Relaxed structures from a DFT study of a Si vacancy near the interface of pseudomorphic Si0.5Ge0.5 on Si(001)

They can include metastable forms and reference structures, such as a clean host or a free molecule. Learned potentials proposed many of the starting structures, and made any amorphous part.

A periodic cell (Ge60Si179), relaxed in r2SCAN:
239
Lattice="12.174 0 0 0 12.174 0 0 0 33.1968" pbc="T T T"
Ge 7.9 0.595 0.697
Si 11.58 1.817 0.68
Si 3.036 3.021 0.735
Si 6.665 4.265 0.677
Ge 10.335 5.471 0.672
Ge 1.826 6.67 0.72
Si 5.458 7.964 0.694
Ge 9.108 9.163 0.707
Ge 0.619 10.311 0.705
Si 4.26 11.571 0.732
Ge 0.016 0.02 2.115
Si 3.644 1.206 2.116
Ge 7.239 2.453 2.113
Ge 10.985 3.627 2.101
Si 2.406 4.816 2.114
Ge 6.065 6.108 2.058
Ge 9.775 7.316 2.131
Si 1.22 8.497 2.125
Si 4.886 9.761 2.101
Si 8.472 10.962 2.131
Si 1.853 0.613 3.517
Si 5.434 1.792 3.522
Ge 9.115 3.045 3.521
Si 0.616 4.257 3.517
Ge 4.22 5.475 3.503
Ge 7.89 6.73 3.529
Si 11.626 7.881 3.515
Ge 3.049 9.147 3.509
Si 6.674 10.363 3.515
Ge 10.309 11.558 3.51
Ge 1.214 2.429 4.94
Ge 4.851 3.62 4.945
Si 0.014 6.065 4.88
Si 3.636 7.305 4.903
Si 7.277 8.563 4.899
Ge 10.982 9.7 4.904
Si 2.458 11 4.903
Si 6.071 12.172 4.904
Ge 9.713 1.216 4.987
Ge 8.488 4.875 4.965
Si 7.842 0.618 6.327
Ge 10.389 5.483 6.34
Ge 1.829 6.657 6.306
Ge 5.463 7.906 6.289
Ge 9.115 9.089 6.323
Ge 0.637 10.413 6.326
Si 4.254 11.597 6.278
Si 11.563 1.823 6.366
Si 3.023 3.059 6.365
Si 6.676 4.221 6.351
Ge 3.645 1.218 7.74
Si 7.259 2.418 7.715
Si 10.991 3.638 7.72
Si 2.448 4.855 7.748
Ge 6.072 6.053 7.748
Ge 1.18 8.514 7.732
Ge 4.835 9.777 7.699
Ge 8.54 10.987 7.719
Si 12.171 0.039 7.761
Si 9.715 7.277 7.757
Si 1.797 0.626 9.143
Si 5.477 1.865 9.136
Ge 9.132 3.027 9.066
Si 4.233 5.453 9.143
Si 7.915 6.687 9.114
Ge 6.687 10.369 9.14
Si 10.383 11.543 9.123
Ge 0.619 4.249 9.169
Ge 11.514 7.896 9.195
Ge 3.009 9.144 9.166
Ge 9.766 1.191 10.515
Si 4.826 3.649 10.52
Ge 8.512 4.87 10.517
Ge 7.304 8.491 10.546
Si 2.356 10.992 10.504
Ge 6.096 0.063 10.564
Si 1.261 2.415 10.573
Si 0.026 6.078 10.593
Ge 3.646 7.269 10.582
Si 10.897 9.758 10.558
Si 7.965 0.638 11.947
Si 3.059 3.044 11.945
Ge 6.651 4.229 11.94
Ge 0.564 10.368 11.948
Ge 4.169 11.583 11.893
Ge 11.606 1.802 11.98
Ge 10.352 5.488 11.97
Si 1.825 6.639 11.992
Si 5.49 7.883 11.952
Si 9.093 9.189 11.95
Si 3.659 1.23 13.318
Si 7.317 2.406 13.335
Ge 4.9 9.753 13.306
Si 8.525 11.012 13.328
Ge 10.928 3.634 13.43
Si 2.433 4.822 13.369
Ge 6.048 6.082 13.409
Ge 9.679 7.365 13.368
Ge 1.232 8.503 13.361
Si 12.149 12.153 13.417
Ge 1.866 0.583 14.745
Ge 5.586 1.488 14.719
Ge 6.593 10.774 14.733
Si 9.03 3.074 14.782
Si 0.623 4.25 14.764
Si 4.249 5.331 14.792
Si 7.856 6.789 14.788
Ge 11.54 7.968 14.805
Ge 3.12 9.068 14.796
Si 10.302 11.585 14.761
Si 4.896 3.447 16.138
Ge 7.262 8.733 16.146
Ge 9.439 1.157 16.195
Ge 1.146 2.409 16.187
Si 8.456 4.923 16.15
Ge 0.002 6.067 16.18
Si 3.696 7.193 16.18
Si 11.002 9.837 16.183
Ge 2.723 11.013 16.235
Si 11.41 1.782 17.549
Si 6.656 4.227 17.518
Si 10.293 5.463 17.535
Si 5.477 7.927 17.548
Si 0.715 10.4 17.539
Si 7.445 0.456 17.608
Si 3.052 2.994 17.552
Si 1.86 6.686 17.559
Si 9.165 9.198 17.551
Si 4.722 11.704 17.622
Si 12.16 0.004 18.905
Si 3.695 1.206 18.942
Si 7.244 2.412 18.921
Si 10.907 3.638 18.902
Si 2.447 4.845 18.901
Si 6.081 6.077 18.886
Si 9.727 7.318 18.88
Si 1.234 8.535 18.891
Si 4.902 9.751 18.937
Si 8.469 10.964 18.943
Si 0.595 4.245 20.241
Si 11.563 7.914 20.241
Si 1.824 0.605 20.261
Si 5.456 1.868 20.34
Si 9.099 3.016 20.268
Si 4.259 5.484 20.269
Si 7.909 6.684 20.254
Si 3.04 9.155 20.268
Si 6.705 10.294 20.339
Si 10.33 11.572 20.267
Si 9.731 1.212 21.641
Si 1.213 2.436 21.621
Si 8.508 4.858 21.622
Si 12.169 6.081 21.605
Si 3.648 7.315 21.622
Si 10.94 9.73 21.617
Si 2.418 10.962 21.637
Si 6.08 12.169 21.644
Si 4.855 3.688 21.677
Si 7.308 8.476 21.672
Si 7.907 0.599 23.003
Si 11.563 1.826 22.99
Si 3.021 3.055 23.004
Si 6.696 4.272 23.013
Si 10.344 5.47 22.975
Si 1.816 6.697 22.977
Si 5.465 7.898 23.009
Si 9.136 9.111 23.005
Si 0.588 10.345 22.988
Si 4.248 11.568 22.998
Si 10.952 3.652 24.35
Si 1.205 8.518 24.346
Si 3.64 1.222 24.355
Si 7.301 2.432 24.358
Si 2.417 4.879 24.358
Si 6.079 6.085 24.377
Si 9.744 7.288 24.359
Si 4.859 9.737 24.354
Si 8.518 10.945 24.358
Si 12.162 12.172 24.353
Si 1.815 0.609 25.713
Si 5.47 1.825 25.713
Si 9.128 3.04 25.716
Si 0.596 4.267 25.719
Si 4.247 5.472 25.722
Si 7.913 6.693 25.724
Si 11.563 7.906 25.72
Si 3.031 9.127 25.709
Si 6.687 10.341 25.715
Si 10.339 11.562 25.719
Si 9.733 1.215 27.08
Si 1.209 2.438 27.074
Si 4.861 3.646 27.08
Si 8.517 4.863 27.081
Si 12.166 6.087 27.088
Si 3.64 7.303 27.074
Si 7.299 8.519 27.08
Si 10.949 9.736 27.079
Si 2.426 10.956 27.069
Si 6.078 12.17 27.071
Si 7.901 0.606 28.435
Si 11.562 1.825 28.439
Si 3.036 3.041 28.438
Si 6.688 4.253 28.441
Si 10.339 5.475 28.445
Si 1.82 6.697 28.444
Si 5.468 7.905 28.431
Si 9.121 9.131 28.442
Si 0.605 10.35 28.433
Si 4.252 11.562 28.431
Si 0.005 0.001 29.799
Si 3.643 1.213 29.796
Si 7.291 2.425 29.805
Si 10.953 3.648 29.804
Si 2.433 4.87 29.8
Si 6.073 6.079 29.796
Si 9.723 7.301 29.801
Si 1.212 8.53 29.799
Si 4.861 9.732 29.785
Si 8.512 10.96 29.801
Si 11.554 7.917 31.148
Si 10.348 11.572 31.15
Si 1.83 0.603 31.171
Si 5.458 1.824 31.166
Si 9.123 3.034 31.158
Si 0.613 4.252 31.159
Si 4.254 5.477 31.171
Si 7.891 6.694 31.16
Si 3.043 9.132 31.158
Si 6.677 10.347 31.151
Si 9.758 1.218 32.521
Si 1.229 2.432 32.534
Si 4.84 3.644 32.539
Si 8.478 4.852 32.506
Si -0.001 6.089 32.489
Si 3.662 7.316 32.523
Si 7.271 8.522 32.514
Si 10.948 9.745 32.5
Si 2.466 10.956 32.531
Si 6.049 12.162 32.516

A periodic cell (Ge60Si179), relaxed in r2SCAN:
239
Lattice="12.174 0 0 0 12.174 0 0 0 33.1968" pbc="T T T"
Ge 7.907 0.598 0.703
Si 11.586 1.821 0.687
Si 3.042 3.025 0.741
Si 6.672 4.268 0.684
Ge 10.342 5.474 0.68
Ge 1.831 6.674 0.727
Si 5.464 7.967 0.701
Ge 9.114 9.166 0.714
Ge 0.625 10.315 0.712
Si 4.266 11.575 0.737
Ge 0.022 0.025 2.122
Si 3.65 1.21 2.122
Ge 7.247 2.455 2.119
Ge 10.992 3.631 2.11
Si 2.412 4.82 2.121
Ge 6.073 6.112 2.064
Ge 9.782 7.32 2.139
Si 1.225 8.501 2.133
Si 4.891 9.766 2.107
Si 8.479 10.965 2.137
Si 1.86 0.618 3.523
Si 5.442 1.794 3.526
Ge 9.123 3.045 3.53
Si 0.623 4.261 3.527
Ge 4.228 5.478 3.507
Ge 7.896 6.732 3.535
Si 11.632 7.885 3.525
Ge 3.054 9.153 3.515
Si 6.68 10.366 3.52
Ge 10.316 11.562 3.517
Si 6.078 0.001 4.909
Ge 1.221 2.432 4.948
Ge 4.857 3.621 4.948
Si 0.02 6.069 4.891
Si 3.646 7.309 4.904
Si 7.284 8.566 4.904
Ge 10.992 9.706 4.912
Si 2.464 11.006 4.911
Ge 9.721 1.216 4.999
Ge 8.493 4.876 4.971
Si 7.847 0.62 6.335
Ge 10.392 5.48 6.35
Ge 1.841 6.664 6.309
Ge 5.47 7.908 6.293
Ge 9.122 9.095 6.325
Ge 0.644 10.421 6.339
Si 4.263 11.599 6.284
Si 11.574 1.821 6.379
Si 3.032 3.06 6.37
Si 6.68 4.222 6.356
Ge 3.655 1.219 7.745
Si 7.26 2.42 7.721
Si 10.992 3.632 7.731
Si 2.457 4.859 7.748
Ge 1.205 8.522 7.736
Ge 4.847 9.779 7.705
Ge 8.548 10.99 7.727
Si 0.006 0.042 7.785
Ge 6.075 6.054 7.752
Si 9.723 7.284 7.755
Si 5.479 1.872 9.146
Ge 9.129 3.02 9.079
Si 7.92 6.696 9.109
Ge 6.696 10.37 9.149
Si 10.382 11.546 9.14
Si 1.818 0.624 9.161
Ge 0.629 4.247 9.164
Si 4.234 5.457 9.15
Ge 11.535 7.896 9.179
Ge 3.031 9.152 9.184
Ge 9.739 1.183 10.545
Si 4.824 3.656 10.528
Ge 8.52 4.884 10.506
Si 10.924 9.744 10.544
Si 2.392 10.999 10.537
Ge 6.104 0.067 10.57
Si 1.273 2.421 10.572
Si 0.038 6.078 10.579
Ge 3.655 7.27 10.597
Ge 7.308 8.49 10.551
Ge 6.658 4.258 11.923
Si 9.131 9.152 11.928
Ge 0.579 10.365 11.945
Ge 4.207 11.609 11.945
Si 7.935 0.622 11.997
Ge 11.61 1.806 11.961
Si 3.057 3.056 11.967
Ge 10.367 5.487 11.952
Si 1.821 6.642 11.995
Si 5.495 7.893 11.973
Si 7.318 2.462 13.321
Ge 4.887 9.745 13.337
Si 8.575 10.949 13.301
Si 3.648 1.255 13.356
Ge 10.952 3.636 13.407
Si 2.433 4.84 13.389
Ge 6.059 6.09 13.421
Ge 9.692 7.333 13.376
Ge 1.215 8.499 13.367
Si 12.151 12.163 13.39
Ge 1.827 0.618 14.749
Ge 6.765 10.4 14.745
Si 10.318 11.581 14.737
Ge 5.516 1.817 14.753
Si 9.069 3.042 14.753
Si 0.613 4.264 14.773
Si 4.227 5.434 14.812
Si 7.907 6.664 14.814
Ge 11.527 7.969 14.827
Ge 3.085 9.088 14.808
Ge 9.304 1.093 16.139
Si 6.476 0.127 16.162
Ge 1.087 2.419 16.203
Si 4.852 3.617 16.182
Si 8.488 4.826 16.171
Ge 12.164 6.073 16.199
Si 3.673 7.245 16.201
Ge 7.347 8.533 16.196
Si 10.956 9.847 16.192
Ge 2.579 11.003 16.211
Si 11.305 1.778 17.538
Si 4.545 11.628 17.54
Si 3.018 3.008 17.559
Si 6.733 4.048 17.565
Si 10.275 5.508 17.559
Si 1.846 6.696 17.578
Si 5.503 7.842 17.565
Si 9.108 9.368 17.6
Si 0.642 10.404 17.558
Si 12.125 0.032 18.914
Si 3.702 1.197 18.912
Si 10.887 3.658 18.916
Si 2.437 4.848 18.919
Si 6.125 5.968 18.904
Si 9.705 7.413 18.896
Si 1.219 8.546 18.904
Si 4.924 9.724 18.905
Si 7.397 2.114 18.955
Si 8.402 11.286 18.967
Si 1.826 0.612 20.242
Si 5.499 1.803 20.31
Si 9.108 3.012 20.308
Si 0.586 4.244 20.252
Si 4.274 5.454 20.273
Si 7.914 6.695 20.263
Si 11.558 7.928 20.261
Si 3.058 9.152 20.251
Si 6.704 10.363 20.308
Si 10.318 11.595 20.303
Si 1.224 2.432 21.623
Si 8.515 4.872 21.639
Si 12.165 6.084 21.612
Si 3.662 7.309 21.608
Si 7.309 8.514 21.642
Si 10.937 9.74 21.635
Si 2.422 10.963 21.623
Si 9.761 1.229 21.694
Si 4.885 3.648 21.652
Si 6.055 12.157 21.688
Si 7.908 0.604 23.016
Si 11.593 1.832 23.023
Si 3.045 3.043 22.993
Si 6.699 4.269 23.012
Si 10.352 5.473 22.992
Si 1.827 6.697 22.968
Si 5.472 7.915 22.993
Si 9.128 9.121 23.007
Si 0.598 10.351 22.987
Si 4.227 11.562 23.023
Si 2.434 4.877 24.346
Si 1.213 8.518 24.343
Si 3.638 1.223 24.371
Si 7.306 2.436 24.369
Si 10.967 3.66 24.368
Si 6.083 6.094 24.365
Si 9.742 7.295 24.363
Si 4.856 9.732 24.364
Si 8.518 10.95 24.369
Si 0.006 12.169 24.371
Si 1.822 0.613 25.735
Si 5.474 1.829 25.721
Si 9.136 3.044 25.724
Si 0.615 4.275 25.724
Si 4.255 5.48 25.718
Si 7.914 6.694 25.724
Si 11.568 7.913 25.719
Si 3.032 9.124 25.719
Si 6.686 10.343 25.721
Si 10.346 11.564 25.725
Si 6.082 -0.001 27.079
Si 9.74 1.218 27.087
Si 1.215 2.445 27.086
Si 4.867 3.654 27.081
Si 8.521 4.867 27.086
Si 0.002 6.095 27.09
Si 3.643 7.302 27.081
Si 7.302 8.52 27.083
Si 10.956 9.738 27.084
Si 2.435 10.955 27.081
Si 7.907 0.609 28.441
Si 11.567 1.832 28.447
Si 3.043 3.049 28.445
Si 6.694 4.258 28.445
Si 10.347 5.48 28.446
Si 5.472 7.907 28.437
Si 9.126 9.133 28.445
Si 0.611 10.353 28.442
Si 4.259 11.565 28.441
Si 1.825 6.702 28.453
Si 0.011 0.006 29.805
Si 3.649 1.219 29.802
Si 7.297 2.429 29.81
Si 10.957 3.654 29.81
Si 2.438 4.875 29.809
Si 6.079 6.083 29.803
Si 9.729 7.305 29.805
Si 1.218 8.534 29.807
Si 4.868 9.734 29.793
Si 8.518 10.962 29.806
Si 1.836 0.608 31.177
Si 5.464 1.828 31.172
Si 9.128 3.039 31.164
Si 0.618 4.256 31.166
Si 4.26 5.481 31.179
Si 7.898 6.697 31.165
Si 11.559 7.921 31.155
Si 3.049 9.136 31.166
Si 6.684 10.35 31.158
Si 10.354 11.575 31.155
Si 9.764 1.223 32.526
Si 1.234 2.436 32.541
Si 4.846 3.648 32.546
Si 8.484 4.856 32.513
Si 0.004 6.093 32.496
Si 3.668 7.321 32.531
Si 7.278 8.525 32.521
Si 10.954 9.749 32.506
Si 2.471 10.96 32.537
Si 6.056 12.166 32.522

A periodic cell (Ge60Si179, charge +1, net moment 1 μB), relaxed in r2SCAN:
239
Lattice="12.174 0 0 0 12.174 0 0 0 33.1968" pbc="T T T"
Ge 7.914 0.598 0.696
Si 11.593 1.822 0.681
Si 3.048 3.025 0.735
Si 6.679 4.267 0.676
Ge 10.348 5.474 0.671
Ge 1.837 6.674 0.718
Si 5.469 7.968 0.692
Ge 9.121 9.165 0.706
Ge 0.631 10.315 0.704
Si 4.272 11.576 0.73
Ge 0.028 0.026 2.116
Si 3.656 1.211 2.117
Ge 7.254 2.456 2.114
Ge 10.998 3.634 2.104
Si 2.416 4.822 2.113
Ge 6.078 6.113 2.055
Ge 9.788 7.321 2.133
Si 1.23 8.502 2.126
Si 4.897 9.766 2.099
Si 8.485 10.964 2.131
Si 1.866 0.616 3.517
Si 5.449 1.795 3.521
Ge 9.131 3.044 3.524
Si 0.629 4.263 3.521
Ge 4.234 5.478 3.498
Ge 7.903 6.731 3.527
Si 11.64 7.882 3.52
Ge 3.061 9.152 3.507
Si 6.687 10.363 3.511
Ge 10.323 11.56 3.51
Ge 1.225 2.434 4.941
Ge 4.866 3.626 4.943
Si 0.028 6.07 4.893
Si 3.65 7.308 4.896
Si 7.287 8.564 4.9
Ge 10.995 9.704 4.909
Si 2.467 11.003 4.906
Si 6.085 12.172 4.9
Ge 9.728 1.216 4.995
Ge 8.498 4.877 4.967
Si 7.851 0.619 6.327
Ge 10.398 5.479 6.347
Ge 1.854 6.665 6.313
Ge 5.473 7.902 6.289
Ge 9.125 9.091 6.322
Ge 0.649 10.414 6.336
Si 4.271 11.593 6.273
Si 11.582 1.817 6.373
Si 3.039 3.063 6.358
Si 6.688 4.226 6.356
Ge 3.66 1.219 7.726
Si 7.266 2.42 7.717
Si 11 3.631 7.726
Si 2.479 4.86 7.748
Ge 1.209 8.521 7.745
Ge 4.84 9.771 7.7
Ge 8.545 10.987 7.723
Si 0.012 0.037 7.782
Ge 6.082 6.059 7.76
Si 9.723 7.281 7.76
Si 1.836 0.617 9.145
Si 5.477 1.87 9.132
Ge 9.136 3.018 9.072
Ge 0.645 4.25 9.148
Si 7.924 6.702 9.126
Ge 6.691 10.357 9.138
Si 10.382 11.547 9.132
Si 4.256 5.448 9.169
Ge 11.532 7.893 9.185
Ge 3.035 9.148 9.197
Ge 6.075 0.054 10.542
Ge 9.742 1.183 10.541
Si 1.302 2.426 10.54
Si 4.852 3.636 10.549
Ge 8.521 4.875 10.512
Si 10.915 9.75 10.547
Si 2.396 11.006 10.546
Si 0.044 6.07 10.576
Ge 3.664 7.264 10.608
Ge 7.313 8.505 10.574
Si 7.904 0.597 11.949
Ge 11.643 1.822 11.913
Ge 10.367 5.488 11.949
Ge 0.569 10.376 11.937
Si 3.065 3.051 11.966
Ge 6.699 4.21 11.962
Si 1.817 6.643 11.993
Si 5.507 7.88 11.989
Si 9.137 9.182 11.96
Ge 4.211 11.604 11.963
Si 8.575 11.012 13.334
Si 12.128 0.019 13.371
Si 3.647 1.262 13.37
Si 7.37 2.377 13.361
Ge 10.948 3.614 13.391
Si 2.423 4.839 13.381
Ge 6.074 6.054 13.421
Ge 9.694 7.338 13.373
Ge 1.211 8.513 13.351
Ge 4.905 9.734 13.353
Ge 1.795 0.649 14.743
Si 10.231 11.943 14.73
Ge 5.519 1.804 14.769
Si 9.241 2.656 14.765
Si 0.59 4.292 14.762
Si 4.216 5.436 14.795
Si 7.96 6.529 14.794
Ge 11.501 8.083 14.808
Ge 3.071 9.099 14.797
Ge 6.79 10.353 14.765
Si 8.575 4.614 16.122
Si 10.895 10.037 16.143
Si 6.309 0.045 16.194
Ge 0.992 2.427 16.215
Si 4.818 3.625 16.169
Ge 12.142 6.134 16.174
Si 3.661 7.253 16.184
Ge 7.373 8.429 16.174
Ge 2.508 11.006 16.194
Si 2.971 3.021 17.546
Si 6.686 4.227 17.514
Si 10.301 5.423 17.535
Si 5.481 7.892 17.542
Si 9.194 9.176 17.546
Si 0.598 10.413 17.543
Ge 8.307 0.741 17.554
Si 11.207 1.732 17.599
Si 1.836 6.708 17.559
Si 4.419 11.616 17.551
Si 12.138 0.023 18.934
Si 3.67 1.226 18.902
Si 7.329 2.462 18.933
Si 10.914 3.639 18.94
Si 2.426 4.865 18.907
Si 6.106 6.071 18.886
Si 9.756 7.301 18.873
Si 1.207 8.551 18.883
Si 4.901 9.744 18.892
Si 8.568 10.959 18.943
Si 7.925 6.714 20.25
Si 3.047 9.153 20.24
Si 1.832 0.624 20.26
Si 5.49 1.833 20.273
Si 9.111 3.085 20.331
Si 0.609 4.245 20.268
Si 4.274 5.472 20.253
Si 11.576 7.899 20.256
Si 6.708 10.362 20.27
Si 10.367 11.538 20.331
Si 6.089 0.007 21.633
Si 9.736 1.223 21.646
Si 1.227 2.436 21.635
Si 4.881 3.663 21.633
Si 0.006 6.082 21.626
Si 3.659 7.314 21.601
Si 7.317 8.53 21.625
Si 2.434 10.962 21.62
Si 8.521 4.915 21.662
Si 10.972 9.707 21.657
Si 7.913 0.613 23.002
Si 11.571 1.829 22.997
Si 3.054 3.051 22.994
Si 6.696 4.281 23.005
Si 10.361 5.494 23.006
Si 1.84 6.698 22.977
Si 5.481 7.921 22.977
Si 9.135 9.124 23.005
Si 0.624 10.341 22.999
Si 4.259 11.572 22.988
Si 4.872 9.743 24.345
Si 0.005 -0.001 24.354
Si 3.656 1.223 24.352
Si 7.308 2.445 24.356
Si 10.964 3.658 24.357
Si 2.442 4.879 24.351
Si 6.082 6.103 24.359
Si 9.746 7.309 24.372
Si 1.231 8.518 24.355
Si 8.524 10.958 24.357
Si 1.831 0.616 25.713
Si 5.483 1.831 25.714
Si 9.137 3.047 25.716
Si 0.616 4.272 25.715
Si 4.263 5.485 25.719
Si 7.915 6.697 25.721
Si 11.577 7.921 25.722
Si 3.054 9.131 25.713
Si 6.697 10.348 25.712
Si 10.352 11.568 25.717
Si 6.09 0.003 27.072
Si 9.744 1.221 27.079
Si 1.224 2.445 27.074
Si 4.874 3.656 27.076
Si 8.524 4.869 27.081
Si 0.005 6.094 27.082
Si 3.653 7.309 27.079
Si 7.306 8.525 27.078
Si 10.962 9.747 27.082
Si 2.441 10.962 27.069
Si 7.914 0.611 28.435
Si 11.575 1.833 28.436
Si 3.05 3.05 28.437
Si 6.7 4.258 28.441
Si 10.352 5.481 28.44
Si 1.831 6.705 28.443
Si 5.481 7.91 28.436
Si 9.132 9.136 28.44
Si 0.619 10.358 28.434
Si 4.265 11.569 28.432
Si 0.017 0.01 29.798
Si 3.655 1.222 29.796
Si 7.303 2.43 29.804
Si 10.964 3.655 29.801
Si 2.444 4.878 29.8
Si 6.085 6.084 29.798
Si 9.734 7.307 29.798
Si 1.222 8.537 29.798
Si 4.872 9.739 29.787
Si 8.523 10.965 29.8
Si 11.565 7.922 31.147
Si 10.361 11.577 31.148
Si 1.842 0.61 31.17
Si 5.471 1.829 31.166
Si 9.136 3.039 31.156
Si 0.625 4.257 31.157
Si 4.265 5.481 31.171
Si 7.905 6.698 31.159
Si 3.054 9.137 31.158
Si 6.69 10.352 31.152
Si 9.771 1.225 32.52
Si 1.24 2.439 32.534
Si 4.851 3.65 32.539
Si 8.49 4.857 32.505
Si 0.01 6.095 32.488
Si 3.672 7.322 32.522
Si 7.283 8.527 32.513
Si 10.959 9.751 32.499
Si 2.477 10.963 32.53
Si 6.061 12.168 32.517
